Relaxed point defects in HgZn3Se4 (Pmn21)

Each is one defect in a periodic cell, named by the atoms that it adds and removes. Nearby atoms may have rearranged, and its site needn't be the most stable one. Unless it was free, the lattice is the bulk crystal's, which may come from another functional.

As in place of one Se atom (AsHg6Se23Zn18, charge +1), relaxed in r2SCAN+rVV10:
48
Lattice="0 7.0309 -6.6899 8.1273 0 -6.6899 -8.1273 -7.0309 -6.6899" pbc="T T T"
Se 0.051 0.939 -17.477
Zn 0.004 -1.375 -16.859
Zn 1.908 2.403 -16.794
Se 0.026 -1.33 -14.44
Se 2.124 2.381 -14.341
Se -3.973 -1.175 -13.999
Zn -1.898 -2.409 -13.46
Hg -0.006 -5.915 -13.422
Zn 1.94 -2.404 -13.396
Hg -0.016 1.112 -13.419
Zn -4.041 1.191 -13.432
Zn 4.015 1.18 -13.426
Zn 6.097 4.613 -13.429
Se -1.199 -2.553 -11.066
As 1.354 -2.486 -11.054
Se -6.142 -2.491 -11.038
Se -4.098 1.44 -10.984
Se 3.976 1.383 -10.988
Se 6.16 4.573 -10.997
Se -3.975 -5.629 -10.943
Se 1.957 4.71 -10.943
Se -0.051 1.319 -10.768
Zn -1.849 -4.744 -10.098
Zn 6.057 2.339 -10.072
Zn -6.059 -4.716 -10.042
Zn -2.087 2.441 -10.033
Zn 1.981 2.472 -10.043
Hg 4.129 5.96 -9.972
Hg -4.473 -0.866 -9.882
Hg 4.249 -0.908 -9.854
Zn 0.195 -0.817 -9.781
Se -2.14 -4.633 -7.662
Se -5.969 -4.669 -7.629
Se -2.19 2.354 -7.616
Se 2.148 2.359 -7.622
Se 5.961 2.356 -7.633
Se -0.001 5.626 -7.635
Se -0.002 -1.271 -7.461
Se -4.11 -1.188 -7.33
Se 4.038 -1.17 -7.311
Zn -2.038 -2.384 -6.768
Zn 2.084 4.647 -6.807
Zn 2.007 -2.421 -6.7
Zn 4.062 1.203 -6.674
Hg -0.022 1.261 -6.579
Se -2.012 -2.351 -4.303
Se -0.012 1.137 -3.973
Zn -0.033 -1.231 -3.382

As in place of one Se atom (AsHg6Se23Zn18, charge +3), relaxed in r2SCAN+rVV10:
48
Lattice="0 7.0309 -6.6899 8.1273 0 -6.6899 -8.1273 -7.0309 -6.6899" pbc="T T T"
Zn 0.013 -1.87 -16.632
Zn 2.904 2.635 -16.483
Se 0.036 -1.453 -14.308
Se 2.22 2.386 -14.257
Se -4.064 -1.176 -14.022
Zn -2.09 -2.488 -13.574
Hg 0.02 1.073 -13.609
Zn 2.131 -2.498 -13.542
Zn 6.156 4.7 -13.475
Zn -4.119 1.164 -13.437
Zn 4.158 1.22 -13.373
Hg -0.041 -5.674 -13.074
Se 1.763 -2.682 -11.073
Se -1.757 -2.619 -11.079
Se -6.132 -2.512 -11.056
Se -4.138 -5.854 -11.049
Se -3.838 1.185 -10.999
Se 4.011 1.316 -10.97
Se 6.139 4.637 -11.027
Se 0.074 1.051 -10.908
Se 1.85 4.608 -10.938
As -0.017 -4.366 -10.824
Zn 6.049 2.371 -10.152
Zn -6.141 -4.806 -10.146
Zn -1.832 2.285 -10.054
Zn 1.981 2.348 -10.074
Zn 0.009 -1.139 -9.974
Hg 4.417 -0.983 -9.877
Hg 3.991 5.759 -9.94
Zn -2.799 -4.421 -9.789
Hg -4.417 -1.054 -9.793
Se -5.974 -4.72 -7.721
Se 5.945 2.317 -7.726
Se -2.109 2.417 -7.652
Se 2.071 2.398 -7.663
Se 0.024 -1.368 -7.608
Se -2.178 -4.652 -7.538
Se 0 5.913 -7.504
Se -4.004 -1.164 -7.264
Se 4.042 -1.166 -7.338
Zn 1.975 4.674 -6.85
Zn 4.01 1.232 -6.82
Zn -1.951 -2.385 -6.679
Zn 2.028 -2.369 -6.671
Hg -0.011 1.135 -6.669
Se -1.87 -2.466 -4.244
Se -0.073 1.111 -4.067
Zn -0.001 -1.172 -3.265

As in place of one Se atom (AsHg6Se23Zn18, charge +2, atomic moments summing to 0.7 μB), relaxed in r2SCAN+rVV10:
48
Lattice="0 7.0309 -6.6899 8.1273 0 -6.6899 -8.1273 -7.0309 -6.6899" pbc="T T T"
Se 0.049 0.974 -17.494
Zn 0.032 -1.355 -16.872
Zn 1.926 2.368 -16.738
Se 0.007 -1.316 -14.459
Se 2.117 2.378 -14.318
Se -3.985 -1.158 -14.001
Zn -1.926 -2.396 -13.487
Hg -0.025 -5.93 -13.444
Zn 1.901 -2.404 -13.424
Hg -0.045 1.113 -13.416
Zn -4.059 1.208 -13.431
Zn 4.03 1.2 -13.408
Zn 6.095 4.62 -13.433
Se -1.239 -2.56 -11.089
As 1.276 -2.553 -11.089
Se -6.127 -2.484 -11.039
Se -4.108 1.438 -10.983
Se 4.014 1.396 -10.977
Se 6.179 4.604 -11.006
Se -3.985 -5.648 -10.945
Se 1.966 4.696 -10.944
Se -0.02 1.285 -10.77
Zn -6.05 -4.716 -10.051
Zn -1.884 -4.749 -10.089
Zn 6.094 2.371 -10.072
Zn -2.07 2.413 -10.038
Zn 2.007 2.46 -10.041
Hg 4.123 5.945 -9.966
Hg 4.319 -0.896 -9.856
Hg -4.469 -0.873 -9.849
Zn 0.143 -0.844 -9.753
Se -2.152 -4.624 -7.657
Se -5.989 -4.669 -7.635
Se -2.177 2.355 -7.622
Se 2.152 2.363 -7.622
Se 5.964 2.365 -7.639
Se 0.004 5.624 -7.64
Se 0.003 -1.271 -7.445
Se -4.126 -1.186 -7.301
Se 4.046 -1.16 -7.323
Zn -2.044 -2.378 -6.764
Zn 2.083 4.649 -6.806
Zn 2.023 -2.405 -6.691
Zn 4.066 1.213 -6.674
Hg -0.011 1.278 -6.572
Se -1.987 -2.374 -4.304
Se 0 1.133 -3.974
Zn -0.014 -1.24 -3.385

As in place of one Se atom (AsHg12Se47Zn36, charge -1), relaxed in r2SCAN+rVV10:
96
Lattice="8.1273 7.0309 -6.6899 -8.1273 7.0309 -6.6899 0 14.0618 6.6899" pbc="T T T"
Se -1.914 11.646 -10.975
Se 1.927 11.646 -10.979
Se 0.006 15.189 -10.706
Zn 0.009 12.829 -10.062
Zn 0.003 19.856 -10.019
Se 5.988 9.404 -7.652
As 0.002 19.599 -7.669
Se -5.999 9.404 -7.647
Se -2.142 9.427 -7.639
Se 2.133 9.428 -7.64
Se 0.003 12.722 -7.618
Se -2.183 16.427 -7.622
Se 2.18 16.43 -7.617
Se -4.065 12.897 -7.382
Se 4.072 12.897 -7.382
Hg -0.019 21.928 -6.761
Hg -0.007 8.149 -6.7
Zn -4.067 8.248 -6.73
Zn 4.053 8.247 -6.732
Zn -6.087 11.663 -6.741
Zn -2.025 11.683 -6.726
Zn 2.032 11.684 -6.723
Zn 6.1 11.663 -6.744
Zn -4.088 15.244 -6.712
Hg -0.004 15.238 -6.692
Zn 4.088 15.247 -6.713
Zn -1.994 18.727 -6.741
Zn 2.001 18.736 -6.743
Se -1.921 4.611 -4.294
Se 1.933 4.606 -4.294
Se -4.055 8.364 -4.288
Se 4.064 8.361 -4.288
Se -6.205 11.634 -4.313
Se 6.215 11.636 -4.316
Se -1.929 11.66 -4.285
Se 1.945 11.653 -4.282
Se -4.072 15.37 -4.269
Se 4.076 15.374 -4.269
Se -1.925 18.659 -4.278
Se 1.932 18.661 -4.279
Se -4.054 22.412 -4.289
Se 4.049 22.409 -4.292
Se 0 22.221 -4.07
Se 0.006 8.145 -4.048
Se 0.002 15.182 -4.038
Zn 0.01 5.79 -3.386
Zn -6.086 9.396 -3.361
Zn -2.015 9.393 -3.403
Zn 2.027 9.386 -3.39
Zn 6.098 9.396 -3.369
Zn 0.013 12.829 -3.391
Zn -2.035 16.401 -3.378
Zn 2.036 16.405 -3.377
Zn 0.004 19.873 -3.409
Zn -2.006 23.432 -3.399
Zn 2.005 23.433 -3.4
Hg -4.065 5.881 -3.336
Hg 4.077 5.877 -3.336
Hg -4.099 12.888 -3.296
Hg 4.112 12.895 -3.292
Zn -6.101 16.404 -3.348
Zn 6.105 16.405 -3.349
Hg -4.047 19.924 -3.335
Hg 4.058 19.922 -3.334
Se -2.137 9.42 -0.957
Se 0.003 19.728 -0.951
Se 0.006 5.678 -0.943
Se 2.134 9.417 -0.948
Se 0.004 12.696 -0.947
Se -6.037 16.444 -0.921
Se -2.152 16.442 -0.938
Se 2.144 16.441 -0.938
Se 6.027 16.45 -0.921
Se -4.049 12.91 -0.669
Se 4.057 12.911 -0.664
Se 4.066 19.95 -0.685
Se -4.062 19.951 -0.685
Zn -4.106 15.277 -0.055
Zn 4.095 15.278 -0.052
Hg -0.009 1.116 0.031
Hg -0.008 8.167 0.028
Zn -2.026 11.679 -0.038
Zn 2.036 11.679 -0.037
Hg -0.008 15.183 -0.002
Zn -6.087 18.696 -0.048
Zn -2.033 18.708 -0.048
Zn 2.039 18.706 -0.048
Zn 6.095 18.7 -0.042
Se -1.922 11.634 2.405
Se 1.934 11.632 2.406
Se -0.003 15.169 2.646
Se 0 8.149 2.654
Zn 0.009 12.81 3.305
Zn -2.041 16.402 3.282
Zn 2.031 16.398 3.29
Se 0.003 12.703 5.749

As in place of one Se atom (AsHg12Se47Zn36, atomic moments summing to 0.7 μB), relaxed in r2SCAN+rVV10:
96
Lattice="8.1273 7.0309 -6.6899 -8.1273 7.0309 -6.6899 0 14.0618 6.6899" pbc="T T T"
Se -1.921 11.642 -10.97
Se 1.92 11.639 -10.978
Se 0.003 15.19 -10.717
Zn 0.003 12.832 -10.067
Zn -0.012 19.824 -10.042
As 0.026 19.671 -7.669
Se -5.994 9.428 -7.642
Se -2.159 9.421 -7.625
Se 2.13 9.424 -7.628
Se 5.983 9.417 -7.645
Se -0.002 12.717 -7.622
Se 2.159 16.439 -7.627
Se -2.118 16.522 -7.629
Se -4.04 12.942 -7.385
Se 4.064 12.913 -7.385
Zn 6.096 11.684 -6.761
Zn -4.086 8.238 -6.717
Hg -0.016 8.166 -6.68
Zn 4.057 8.254 -6.714
Zn -6.072 11.696 -6.749
Zn -2.031 11.685 -6.726
Zn 2.036 11.687 -6.729
Hg 0.001 15.21 -6.684
Zn -4.049 15.3 -6.721
Zn 4.072 15.266 -6.713
Zn 2.006 18.735 -6.733
Zn -2.042 18.817 -6.709
Hg -0.088 22.013 -6.674
Se -1.926 4.615 -4.286
Se 1.926 4.617 -4.284
Se -4.066 8.357 -4.279
Se 4.067 8.365 -4.27
Se -6.198 11.645 -4.319
Se 6.197 11.644 -4.331
Se -1.925 11.653 -4.286
Se 1.928 11.655 -4.288
Se -4.068 15.384 -4.277
Se 4.067 15.386 -4.269
Se -1.924 18.681 -4.269
Se 1.931 18.671 -4.27
Se -4.078 22.418 -4.28
Se 4.047 22.41 -4.28
Se -0.001 8.16 -4.037
Se -0.007 15.188 -4.036
Se -0.02 22.226 -4.019
Zn 0 5.805 -3.387
Zn -6.094 9.401 -3.379
Zn -2.031 9.39 -3.397
Zn 2.023 9.393 -3.39
Zn 6.106 9.405 -3.392
Zn 0.004 12.833 -3.378
Zn -6.108 16.399 -3.36
Zn -2.037 16.411 -3.38
Zn 2.027 16.413 -3.375
Zn 6.109 16.402 -3.363
Zn 0.012 19.868 -3.358
Zn -2.044 23.44 -3.378
Zn 2.011 23.437 -3.381
Hg -4.072 5.877 -3.335
Hg 4.07 5.877 -3.339
Hg -4.081 12.895 -3.318
Hg 4.084 12.901 -3.329
Hg -4.065 19.943 -3.324
Hg 4.063 19.927 -3.321
Se -2.135 9.418 -0.951
Se 0.01 5.683 -0.948
Se 2.144 9.423 -0.947
Se -0.003 12.709 -0.933
Se -6.053 16.402 -0.921
Se -2.168 16.45 -0.939
Se 2.117 16.456 -0.935
Se 5.994 16.463 -0.926
Se -0.007 19.738 -0.918
Se -4.049 12.903 -0.678
Se 4.029 12.936 -0.685
Se -4.083 19.934 -0.68
Se 4.065 19.957 -0.673
Hg -0.009 1.139 0.021
Hg -0.006 8.163 0.021
Zn -2.028 11.674 -0.035
Zn 2.023 11.676 -0.032
Hg -0.024 15.197 0.012
Zn -4.099 15.261 -0.034
Zn 4.055 15.295 -0.039
Zn -6.111 18.683 -0.043
Zn -2.043 18.711 -0.036
Zn 2.037 18.716 -0.037
Zn 6.093 18.72 -0.032
Se -1.92 11.631 2.408
Se 1.922 11.633 2.414
Se -0.001 8.133 2.657
Se -0.016 15.179 2.655
Zn -0.005 12.825 3.315
Zn -2.048 16.411 3.291
Zn 2.009 16.413 3.299
Se -0.003 12.715 5.759

Li in place of one Zn atom (Hg6LiSe24Zn17, charge +1), relaxed in r2SCAN+rVV10:
48
Lattice="0 7.0309 -6.6899 8.1273 0 -6.6899 -8.1273 -7.0309 -6.6899" pbc="T T T"
Se 0.039 0.92 -17.499
Zn 0.037 -1.391 -16.823
Zn 1.901 2.313 -16.814
Se 0.02 -1.248 -14.411
Se 2.145 2.427 -14.381
Se -3.97 -1.189 -13.98
Hg -0.033 -5.956 -13.461
Zn -1.885 -2.422 -13.52
Zn 1.901 -2.44 -13.499
Zn -4.027 1.176 -13.427
Zn 4.012 1.21 -13.416
Hg 0.001 1.268 -13.354
Zn 6.109 4.607 -13.421
Se -1.214 -2.597 -11.103
Se 1.229 -2.535 -11.095
Se -6.104 -2.481 -11.003
Se 3.971 1.429 -10.987
Se -4.086 1.452 -10.986
Se 6.191 4.593 -10.987
Se -3.974 -5.632 -10.949
Se 2.004 4.728 -10.926
Se -0.036 1.353 -10.764
Zn -1.857 -4.784 -10.091
Zn 6.083 2.349 -10.106
Zn -6.06 -4.723 -10.043
Zn -2.041 2.454 -10.018
Zn 1.956 2.488 -10.025
Hg 4.154 5.959 -9.953
Hg -4.481 -0.829 -9.811
Li -0.033 -0.811 -9.814
Hg 4.355 -0.822 -9.82
Se -2.162 -4.623 -7.672
Se 5.97 2.349 -7.664
Se -5.982 -4.708 -7.621
Se -2.168 2.344 -7.602
Se 2.131 2.354 -7.6
Se 0.016 5.602 -7.644
Se -0.007 -1.362 -7.51
Se -4.131 -1.188 -7.255
Se 4.059 -1.156 -7.294
Zn 2.085 4.631 -6.777
Zn -2.017 -2.382 -6.727
Zn 1.995 -2.383 -6.676
Zn 4.064 1.217 -6.681
Hg -0.018 1.104 -6.644
Se -1.999 -2.336 -4.271
Se 0.006 1.143 -4
Zn 0.007 -1.219 -3.396

Li in place of one Zn atom (Hg12LiSe48Zn35, charge -1), loosely relaxed in r2SCAN+rVV10:
96
Lattice="8.1273 7.0309 -6.6899 -8.1273 7.0309 -6.6899 0 14.0618 6.6899" pbc="T T T"
Se -1.933 11.634 -10.987
Se 1.93 11.679 -10.965
Se -0.047 15.171 -10.682
Zn -0.026 12.845 -10.07
Zn 0.027 19.868 -10.089
Se -5.985 9.437 -7.622
Se -2.13 9.447 -7.65
Se 2.148 9.444 -7.638
Se 6.006 9.435 -7.634
Se 0 12.733 -7.617
Se -2.137 16.465 -7.627
Se 2.176 16.485 -7.63
Se 0.017 19.755 -7.629
Se -4.052 12.939 -7.384
Se 4.072 12.942 -7.386
Hg -0.001 8.201 -6.672
Zn -4.039 8.263 -6.705
Zn 4.078 8.273 -6.723
Zn -6.089 11.717 -6.712
Zn -2.025 11.707 -6.717
Zn 2.047 11.717 -6.741
Zn 6.087 11.703 -6.73
Zn -4.055 15.293 -6.71
Hg 0.068 15.251 -6.701
Zn 4.042 15.302 -6.706
Zn -2.018 18.73 -6.738
Zn 2.053 18.7 -6.723
Hg 0.004 22.229 -6.684
Se -1.931 4.626 -4.281
Se 1.929 4.623 -4.286
Se -4.027 8.412 -4.304
Se 4.04 8.37 -4.282
Se -6.238 11.646 -4.314
Se 6.207 11.647 -4.285
Se -1.92 11.672 -4.275
Se 1.927 11.669 -4.29
Se -4.053 15.401 -4.267
Se 4.073 15.402 -4.255
Se -1.914 18.696 -4.29
Se 1.926 18.701 -4.269
Se -4.072 22.422 -4.277
Se 4.069 22.436 -4.278
Se 0.017 8.161 -4.032
Se -0.002 15.197 -4.032
Se 0.01 22.228 -4.035
Zn -0.004 5.805 -3.381
Hg -4.057 5.992 -3.361
Li -6.112 9.365 -3.394
Zn -2.023 9.388 -3.406
Zn 2.022 9.405 -3.387
Zn 6.091 9.368 -3.39
Zn 0 12.848 -3.375
Hg -4.14 12.874 -3.357
Zn -6.093 16.42 -3.387
Zn -2.022 16.428 -3.389
Zn 2.024 16.428 -3.395
Zn 6.105 16.435 -3.381
Zn 0.004 19.877 -3.365
Zn -2.028 23.446 -3.395
Zn 2.035 23.479 -3.392
Hg 4.077 5.888 -3.332
Hg 4.079 12.911 -3.331
Hg -4.063 19.936 -3.326
Hg 4.066 19.953 -3.325
Se -0.003 5.7 -0.941
Se -2.141 9.436 -0.948
Se 2.143 9.44 -0.941
Se 0.007 12.73 -0.927
Se -5.984 16.476 -0.941
Se -2.14 16.476 -0.943
Se 2.143 16.477 -0.944
Se 5.992 16.472 -0.937
Se 0.004 19.766 -0.922
Se -4.059 12.939 -0.692
Se 4.073 12.936 -0.681
Se -4.06 19.963 -0.69
Se 4.076 19.972 -0.681
Hg -0.009 8.181 0.014
Zn -2.04 11.7 -0.049
Zn 2.045 11.703 -0.038
Hg -0.001 15.219 0.012
Zn -4.061 15.286 -0.034
Zn 4.064 15.294 -0.031
Zn -6.093 18.739 -0.027
Zn -2.033 18.737 -0.027
Zn 2.047 18.74 -0.037
Zn 6.112 18.741 -0.043
Hg 0.01 1.16 0.112
Se -1.922 11.666 2.4
Se 1.921 11.657 2.403
Se -0.004 8.178 2.66
Se 0.003 15.195 2.655
Zn 0.002 12.842 3.321
Zn -2.022 16.433 3.31
Zn 2.025 16.427 3.325
Se 0.01 12.745 5.756

P in place of one Se atom (Hg6PSe23Zn18, charge +1), relaxed in r2SCAN+rVV10:
48
Lattice="0 7.0309 -6.6899 8.1273 0 -6.6899 -8.1273 -7.0309 -6.6899" pbc="T T T"
Se 0.044 0.927 -17.477
Zn 0.019 -1.383 -16.842
Zn 1.852 2.467 -16.813
Se 0.013 -1.317 -14.428
Se 2.12 2.398 -14.361
Se -3.978 -1.165 -13.988
Zn -1.912 -2.422 -13.48
Hg -0.002 -5.93 -13.425
Hg -0.022 1.14 -13.424
Zn -4.055 1.201 -13.414
Zn 4.007 1.19 -13.425
Zn 6.097 4.614 -13.428
Zn 1.87 -2.41 -13.303
Se -1.195 -2.587 -11.092
P 1.194 -2.547 -11.072
Se -6.12 -2.48 -11.018
Se 3.983 1.387 -10.986
Se -4.135 1.475 -10.97
Se 6.175 4.577 -10.996
Se 1.986 4.705 -10.952
Se -3.987 -5.639 -10.943
Se -0.038 1.296 -10.765
Zn -1.861 -4.767 -10.103
Zn 6.067 2.345 -10.08
Zn -6.056 -4.703 -10.024
Zn -2.085 2.419 -10.038
Zn 1.982 2.471 -10.04
Hg 4.148 5.955 -9.958
Hg 4.368 -0.901 -9.87
Hg -4.515 -0.815 -9.826
Zn 0.333 -0.847 -9.81
Se -2.156 -4.627 -7.664
Se -5.979 -4.649 -7.61
Se 5.964 2.343 -7.642
Se -2.19 2.353 -7.619
Se 2.149 2.368 -7.618
Se 0.005 5.616 -7.64
Se 0.002 -1.259 -7.49
Se -4.165 -1.193 -7.279
Se 4.046 -1.165 -7.332
Zn -2.052 -2.363 -6.81
Zn 2.087 4.652 -6.788
Zn 2.002 -2.41 -6.709
Zn 4.061 1.2 -6.677
Hg -0.019 1.264 -6.582
Se -1.956 -2.376 -4.333
Se 0 1.135 -3.973
Zn 0.005 -1.237 -3.389

P in place of one Se atom (Hg12PSe47Zn36, charge -1), relaxed in r2SCAN+rVV10:
96
Lattice="8.1273 7.0309 -6.6899 -8.1273 7.0309 -6.6899 0 14.0618 6.6899" pbc="T T T"
Se -1.929 11.649 -10.975
Se 1.929 11.656 -10.969
Se -0.002 15.177 -10.7
Zn -0.005 12.833 -10.055
Zn 0.096 19.81 -10.114
Se -2.153 9.444 -7.621
Se 2.136 9.432 -7.624
Se 5.995 9.433 -7.623
Se -5.985 9.455 -7.637
Se -0.002 12.722 -7.612
Se -2.145 16.464 -7.636
Se 2.144 16.467 -7.639
Se 0.01 19.74 -7.633
Se -4.071 12.926 -7.369
Se 4.063 12.929 -7.371
Zn 2.075 18.743 -6.751
Hg -0.02 8.186 -6.661
Zn -4.085 8.261 -6.705
Zn 4.067 8.256 -6.718
Zn -2.04 11.711 -6.692
Zn 2.036 11.699 -6.72
Zn 6.105 11.707 -6.724
Hg 0.006 15.223 -6.68
Zn -4.059 15.277 -6.684
Zn 4.057 15.292 -6.725
Zn -2.017 18.726 -6.733
Hg -0.002 22.204 -6.684
Zn -6.095 11.699 -6.591
Se -1.922 4.623 -4.285
Se 1.929 4.628 -4.289
Se -4.075 8.38 -4.266
Se 4.057 8.368 -4.276
P -6.289 11.611 -4.313
Se -1.954 11.693 -4.262
Se 1.914 11.658 -4.275
Se 6.195 11.664 -4.286
Se -4.039 15.351 -4.251
Se 4.076 15.403 -4.273
Se -1.91 18.686 -4.283
Se 1.931 18.693 -4.292
Se -4.065 22.426 -4.274
Se 4.068 22.436 -4.274
Se -0.004 8.167 -4.025
Se 0.009 15.198 -4.029
Se 0 22.23 -4.031
Zn 0.002 5.811 -3.371
Zn -2.037 9.429 -3.406
Zn 2.022 9.396 -3.367
Zn 6.108 9.401 -3.4
Zn -6.122 9.516 -3.422
Hg -4.354 12.751 -3.42
Zn -0.025 12.837 -3.375
Zn -6.067 16.395 -3.396
Zn -2.034 16.413 -3.39
Zn 2.036 16.432 -3.391
Zn 6.128 16.421 -3.393
Zn 0.013 19.874 -3.378
Zn -2.031 23.456 -3.372
Zn 2.03 23.458 -3.376
Hg -4.058 5.914 -3.327
Hg 4.067 5.891 -3.3
Hg 4.07 12.91 -3.33
Hg -4.058 19.937 -3.326
Hg 4.074 19.944 -3.339
Se 0.011 5.677 -0.944
Se -2.138 9.434 -0.948
Se 2.133 9.416 -0.925
Se 0.01 12.714 -0.927
Se -5.99 16.463 -0.94
Se -2.142 16.472 -0.939
Se 2.138 16.465 -0.943
Se 5.99 16.466 -0.943
Se 0.007 19.758 -0.932
Se -4.038 12.943 -0.724
Se 4.067 12.927 -0.68
Se -4.063 19.961 -0.681
Se 4.071 19.959 -0.689
Hg -0.021 8.14 0.034
Zn -2.047 11.703 -0.049
Zn 2.043 11.681 -0.036
Hg -0.014 15.199 0.014
Zn -4.067 15.27 -0.036
Zn 4.064 15.286 -0.03
Zn -6.092 18.721 -0.036
Zn -2.029 18.729 -0.035
Zn 2.043 18.727 -0.038
Zn 6.103 18.726 -0.038
Hg 0.027 1.169 0.051
Se 1.932 11.645 2.409
Se -1.911 11.659 2.402
Se 0.009 8.151 2.67
Se 0.003 15.19 2.659
Zn 0.016 12.834 3.321
Zn -2.022 16.429 3.314
Zn 2.026 16.43 3.318
Se 0.005 12.735 5.765

P in place of one Se atom (Hg12PSe47Zn36, atomic moments summing to 0.7 μB), relaxed in r2SCAN+rVV10:
96
Lattice="8.1273 7.0309 -6.6899 -8.1273 7.0309 -6.6899 0 14.0618 6.6899" pbc="T T T"
Se 1.921 11.648 -10.968
Se -1.931 11.657 -10.973
Se 0.008 15.182 -10.707
Zn -0.002 12.836 -10.06
Zn 0.128 19.864 -10.075
Se -5.996 9.442 -7.638
Se -2.155 9.437 -7.626
Se 2.129 9.428 -7.628
Se 5.984 9.43 -7.625
Se -0.014 12.718 -7.611
Se -2.158 16.455 -7.636
Se 2.137 16.46 -7.636
Se 0.003 19.746 -7.62
Se -4.086 12.917 -7.366
Se 4.058 12.915 -7.36
Hg -0.022 8.174 -6.682
Zn -4.086 8.256 -6.712
Zn 4.057 8.253 -6.718
Zn -2.052 11.698 -6.712
Zn 2.024 11.687 -6.727
Zn 6.106 11.695 -6.73
Hg -0.004 15.219 -6.685
Zn -4.075 15.267 -6.691
Zn 4.05 15.28 -6.724
Zn -2.029 18.713 -6.728
Zn 2.045 18.72 -6.721
Hg -0.011 22.222 -6.674
Zn -6.12 11.681 -6.62
Se -1.929 4.617 -4.284
Se 1.922 4.63 -4.29
Se -4.081 8.362 -4.266
Se 4.062 8.381 -4.274
P -6.269 11.598 -4.325
Se -1.98 11.683 -4.265
Se 1.904 11.658 -4.275
Se 6.253 11.666 -4.281
Se -4.074 15.35 -4.255
Se 4.05 15.391 -4.276
Se -1.936 18.669 -4.285
Se 1.911 18.683 -4.276
Se -4.075 22.428 -4.279
Se 4.048 22.427 -4.275
Se -0.011 8.172 -4.036
Se -0.019 15.195 -4.034
Se -0.02 22.219 -4.028
Zn -0.007 5.812 -3.384
Zn -2.047 9.407 -3.401
Zn 2.019 9.391 -3.37
Zn 6.12 9.394 -3.395
Zn -6.108 9.5 -3.418
Hg -4.336 12.794 -3.369
Zn -0.036 12.852 -3.361
Zn -6.098 16.416 -3.39
Zn -2.06 16.407 -3.377
Zn 2.007 16.423 -3.377
Zn 6.086 16.429 -3.381
Zn -0.02 19.864 -3.37
Zn 2.008 23.448 -3.381
Zn -2.043 23.46 -3.382
Hg -4.064 5.883 -3.322
Hg 4.06 5.889 -3.311
Hg 4.074 12.91 -3.333
Hg -4.069 19.946 -3.325
Hg 4.054 19.943 -3.327
Se 0.002 5.684 -0.949
Se -2.147 9.427 -0.948
Se 2.132 9.421 -0.931
Se -0.003 12.717 -0.925
Se -6 16.462 -0.942
Se -2.155 16.461 -0.937
Se 2.126 16.456 -0.938
Se 5.976 16.463 -0.938
Se -0.008 19.747 -0.929
Se -4.059 12.929 -0.71
Se 4.064 12.919 -0.693
Se -4.069 19.958 -0.681
Se 4.061 19.957 -0.682
Hg 0.006 1.152 0.034
Hg -0.016 8.152 0.023
Zn -2.047 11.689 -0.043
Zn 2.034 11.682 -0.035
Hg -0.022 15.205 0.026
Zn -4.084 15.27 -0.031
Zn 4.052 15.278 -0.029
Zn -6.096 18.722 -0.035
Zn -2.042 18.721 -0.035
Zn 2.033 18.721 -0.04
Zn 6.094 18.726 -0.036
Se -1.933 11.655 2.403
Se 1.918 11.656 2.406
Se -0.013 8.168 2.665
Se -0.011 15.192 2.664
Zn -0.006 12.836 3.321
Zn -2.044 16.419 3.31
Zn 2.016 16.428 3.314
Se -0.002 12.726 5.763

Cu in place of one Hg atom (CuHg11Se48Zn36, charge -1), relaxed in r2SCAN+rVV10:
96
Lattice="8.1273 7.0309 -6.6899 -8.1273 7.0309 -6.6899 0 14.0618 6.6899" pbc="T T T"
Se -1.906 11.664 -10.977
Se 1.921 11.662 -10.98
Se -0.001 15.188 -10.955
Zn 0.007 12.918 -10.104
Zn 0.007 19.865 -10.08
Se 2.13 16.449 -7.66
Se -2.139 16.451 -7.661
Se -6.154 9.327 -7.56
Se 6.159 9.322 -7.561
Se -2.164 9.43 -7.633
Se 2.167 9.429 -7.629
Se 0.007 12.724 -7.647
Se 0.007 19.756 -7.625
Se -4.072 12.909 -7.379
Se 4.089 12.91 -7.38
Zn -6.096 11.609 -6.762
Zn 6.106 11.602 -6.758
Hg -0.003 8.194 -6.692
Zn -4.143 8.272 -6.744
Zn 4.146 8.282 -6.737
Zn -2.025 11.698 -6.744
Zn 2.047 11.7 -6.748
Hg -0.009 15.199 -6.682
Zn -4.067 15.274 -6.735
Zn 4.056 15.274 -6.737
Zn -2.026 18.711 -6.741
Zn 2.043 18.708 -6.742
Hg -0.006 22.248 -6.677
Se -1.914 4.61 -4.273
Se 1.932 4.606 -4.273
Se -4.073 8.371 -4.285
Se 4.069 8.37 -4.279
Se -6.205 11.641 -4.298
Se 6.216 11.644 -4.295
Se -1.917 11.662 -4.293
Se 1.93 11.662 -4.296
Se -4.063 15.4 -4.282
Se 4.071 15.396 -4.284
Se -1.913 18.693 -4.294
Se 1.937 18.687 -4.295
Se -4.071 22.438 -4.264
Se 4.084 22.439 -4.264
Se -0.001 8.167 -4.037
Se 0.007 15.198 -4.035
Se 0.009 22.227 -4.026
Zn 0.012 5.806 -3.378
Zn -6.174 9.344 -3.434
Zn 6.171 9.345 -3.436
Zn -2.045 9.394 -3.399
Zn 2.036 9.396 -3.39
Zn 0.009 12.841 -3.381
Zn -6.099 16.434 -3.373
Zn -2.024 16.431 -3.396
Zn 2.04 16.428 -3.385
Zn 6.105 16.437 -3.381
Zn 0.018 19.87 -3.372
Zn -2.025 23.47 -3.39
Zn 2.044 23.472 -3.382
Hg -4.062 5.888 -3.342
Hg 4.077 5.888 -3.338
Hg -4.077 12.905 -3.335
Hg 4.087 12.904 -3.334
Hg -4.062 19.951 -3.319
Hg 4.077 19.954 -3.308
Se -2.141 16.464 -0.953
Se 0.002 5.679 -0.934
Se -2.144 9.442 -0.946
Se 2.134 9.44 -0.941
Se 0.006 12.725 -0.94
Se -5.995 16.496 -0.932
Se 2.143 16.464 -0.945
Se 5.997 16.5 -0.938
Se 0.012 19.749 -0.925
Se -4.06 12.936 -0.683
Se 4.073 12.937 -0.681
Se -4.057 19.956 -0.677
Se 4.078 19.963 -0.673
Zn -6.152 18.792 -0.06
Zn 6.174 18.794 -0.055
Cu 0.003 1.153 -0.007
Hg -0.013 8.155 0.008
Zn -2.026 11.702 -0.028
Zn 2.04 11.702 -0.028
Hg -0.004 15.212 0.036
Zn -4.074 15.3 -0.022
Zn 4.076 15.302 -0.023
Zn -2.03 18.725 -0.029
Zn 2.059 18.728 -0.028
Se -1.903 11.669 2.418
Se 1.917 11.666 2.418
Se 0.002 8.166 2.658
Se 0.003 15.193 2.655
Zn 0.007 12.856 3.406
Zn -2.011 16.422 3.395
Zn 2.018 16.418 3.395
Se 0.008 12.93 5.824
